Relaxed structures: Pm-3m MgPd(110) on Fddd TiSi2(010)

6 cells of MgPd(110) on 4 of TiSi2(010), with [1-10] along [001]; the film is strained by +1.4% and −4.3% in the plane and +0.5% along its normal. The learned potential PET-MAD placed the film on the substrate, for up to three pairs of terminations. DFT then relaxed up to 6 Å on each side of the interface, with the rest of the substrate held and the rest of the film rigid, and the same atoms of each slab alone.

The interface (36 Mg, 36 Pd, 48 Si and 24 Ti atoms), relaxed in r2SCAN+rVV10:
144
Lattice="0 8.5082 0 -9.5545 0 0 0 0 38.4" pbc="T T F"
Si -5.982 2.115 6.969
Si -1.204 2.115 6.969
Si -8.37 6.37 6.969
Si -3.593 6.37 6.969
Ti -7.161 4.252 7.503
Ti -2.383 4.252 7.503
Ti -9.549 8.506 7.503
Ti -4.772 8.506 7.503
Si -8.36 2.13 8.245
Si -3.583 2.13 8.245
Si -5.972 6.384 8.245
Si -1.194 6.384 8.245
Si -7.164 0.001 8.649
Si -2.387 0.001 8.649
Si -9.553 4.255 8.649
Si -4.775 4.255 8.649
Ti -5.974 2.128 9.576
Ti -1.197 2.128 9.576
Ti -8.362 6.383 9.576
Ti -3.585 6.383 9.576
Si -4.778 0.001 10.259
Si -0.001 0.001 10.259
Si -7.167 4.255 10.259
Si -2.389 4.255 10.259
Si -8.364 2.126 10.817
Si -3.587 2.126 10.817
Si -5.975 6.38 10.817
Si -1.198 6.38 10.817
Ti -7.166 0.001 11.55
Ti -2.388 0.001 11.55
Ti -4.777 4.255 11.55
Ti 0 4.255 11.55
Si -5.971 2.127 12.274
Si -1.194 2.127 12.274
Si -8.36 6.381 12.274
Si -3.583 6.381 12.274
Si -4.777 0 12.896
Si 0 0 12.896
Si -7.166 4.254 12.896
Si -2.389 4.254 12.896
Ti -8.364 2.126 13.633
Ti -5.978 6.389 13.619
Ti -1.195 6.377 13.645
Ti -3.581 2.122 13.651
Si -4.773 4.271 14.223
Si -0.001 4.239 14.337
Si -7.179 8.505 14.312
Si -2.389 8.504 14.358
Si -5.972 2.143 14.899
Si -1.195 2.104 14.949
Si -8.378 6.367 14.93
Si -3.576 6.395 14.942
Ti -4.781 0.019 15.659
Ti -2.356 4.247 15.671
Ti -7.166 4.263 15.719
Ti -0.018 8.474 15.713
Si -8.407 2.126 16.395
Si -6.014 6.471 16.359
Si -3.566 2.087 16.547
Si -1.218 6.347 16.515
Si -4.641 4.21 16.633
Si -7.155 0.049 16.959
Si -2.385 8.455 16.997
Si -9.542 4.224 17.074
Ti -6.051 2.313 17.543
Ti -8.283 6.311 17.647
Ti -1.2 2.086 17.678
Ti -3.738 6.41 17.662
Si -9.355 0.015 18.329
Si -4.842 0.228 18.272
Si -2.327 4.354 18.333
Si -6.074 4.922 18.274
Pd -7.099 0.296 19.429
Pd -0.264 4.561 19.537
Pd -4.069 4.64 20.046
Mg -8.563 2.392 20.1
Mg -2.073 6.608 20.134
Mg -5.539 6.808 20.242
Pd -3.702 0.218 20.308
Mg -2.337 2.56 20.338
Pd -7.053 4.553 20.331
Pd -0.757 0.453 20.405
Mg -5.446 2.339 20.369
Mg -8.637 6.789 20.442
Mg -8.752 4.614 22.408
Mg -2.286 4.625 22.426
Mg -5.494 0.341 22.476
Mg -8.586 0.378 22.483
Pd -7.093 2.53 22.516
Pd -3.875 2.479 22.519
Pd -0.68 2.474 22.512
Mg -5.432 4.609 22.475
Pd -7.033 6.701 22.546
Pd -3.86 6.732 22.452
Pd -0.727 6.786 22.545
Mg -2.299 0.365 22.576
Pd -7.059 0.371 24.737
Pd -3.892 0.391 24.75
Mg -8.655 2.515 24.733
Mg -5.489 2.511 24.722
Mg -2.273 2.514 24.729
Pd -7.072 4.641 24.718
Pd -3.874 4.618 24.725
Pd -0.701 4.644 24.716
Mg -8.658 6.756 24.723
Mg -5.449 6.751 24.725
Mg -2.307 6.755 24.736
Pd -0.68 0.381 24.758
Mg -8.657 0.393 26.967
Mg -5.472 0.393 26.967
Mg -2.287 0.393 26.967
Pd -7.064 2.52 26.967
Pd -3.88 2.52 26.967
Pd -0.695 2.52 26.967
Mg -8.657 4.647 26.967
Mg -5.472 4.647 26.967
Mg -2.287 4.647 26.967
Pd -7.064 6.774 26.967
Pd -3.88 6.774 26.967
Pd -0.695 6.774 26.967
Pd -7.064 0.393 29.192
Pd -3.879 0.393 29.192
Pd -0.694 0.393 29.192
Mg -8.657 2.52 29.158
Mg -5.472 2.52 29.158
Mg -2.288 2.52 29.158
Pd -7.064 4.647 29.192
Pd -3.879 4.647 29.192
Pd -0.694 4.647 29.192
Mg -8.657 6.774 29.158
Mg -5.472 6.774 29.158
Mg -2.288 6.774 29.158
Pd -7.064 2.524 31.252
Pd -3.879 2.524 31.252
Pd -0.695 2.524 31.252
Pd -7.064 6.778 31.252
Pd -3.879 6.778 31.252
Pd -0.695 6.778 31.252
Mg -8.657 0.397 31.544
Mg -5.472 0.397 31.544
Mg -2.287 0.397 31.544
Mg -8.657 4.651 31.544
Mg -5.472 4.651 31.544
Mg -2.287 4.651 31.544

The strained slab of Pm-3m MgPd(110) alone (36 Mg and 36 Pd atoms), relaxed in r2SCAN+rVV10:
72
Lattice="0 8.5082 0 -9.5545 0 0 0 0 25.6" pbc="T T F"
Mg -8.658 2.49 7.002
Mg -5.473 2.49 7.002
Mg -2.289 2.491 7.003
Mg -8.658 6.745 7.002
Mg -5.474 6.745 7.002
Mg -2.289 6.744 7.002
Pd -7.065 0.363 7.385
Pd -3.881 0.363 7.385
Pd -0.696 0.363 7.384
Pd -7.066 4.617 7.385
Pd -3.882 4.618 7.385
Pd -0.696 4.617 7.384
Pd -7.066 2.49 9.422
Pd -3.881 2.49 9.421
Pd -0.696 2.49 9.421
Pd -7.066 6.744 9.421
Pd -3.881 6.744 9.422
Pd -0.696 6.744 9.421
Mg -8.658 0.362 9.476
Mg -5.473 0.362 9.476
Mg -2.289 0.362 9.476
Mg -8.658 4.617 9.476
Mg -5.473 4.617 9.476
Mg -2.288 4.617 9.476
Pd -7.066 0.362 11.698
Pd -3.881 0.362 11.698
Pd -0.696 0.362 11.698
Mg -8.658 2.49 11.664
Mg -5.473 2.49 11.664
Mg -2.288 2.49 11.664
Pd -7.066 4.617 11.698
Pd -3.881 4.617 11.698
Pd -0.696 4.617 11.698
Mg -8.658 6.744 11.664
Mg -5.473 6.744 11.664
Mg -2.288 6.744 11.664
Mg -8.658 0.362 13.913
Mg -5.473 0.362 13.913
Mg -2.288 0.362 13.913
Pd -7.065 2.489 13.913
Pd -3.881 2.489 13.913
Pd -0.696 2.489 13.913
Mg -8.658 4.617 13.913
Mg -5.473 4.617 13.913
Mg -2.288 4.617 13.913
Pd -7.065 6.744 13.913
Pd -3.881 6.744 13.913
Pd -0.696 6.744 13.913
Pd -7.065 0.363 16.138
Pd -3.88 0.363 16.138
Pd -0.695 0.363 16.138
Mg -8.658 2.489 16.104
Mg -5.473 2.489 16.104
Mg -2.288 2.489 16.104
Pd -7.065 4.617 16.138
Pd -3.88 4.617 16.138
Pd -0.695 4.617 16.138
Mg -8.658 6.743 16.104
Mg -5.473 6.743 16.104
Mg -2.288 6.743 16.104
Pd -7.065 2.493 18.198
Pd -3.88 2.493 18.198
Pd -0.696 2.493 18.198
Pd -7.065 6.747 18.198
Pd -3.88 6.747 18.198
Pd -0.696 6.747 18.198
Mg -8.658 0.366 18.49
Mg -5.473 0.366 18.49
Mg -2.288 0.366 18.49
Mg -8.658 4.621 18.49
Mg -5.473 4.621 18.49
Mg -2.288 4.621 18.49
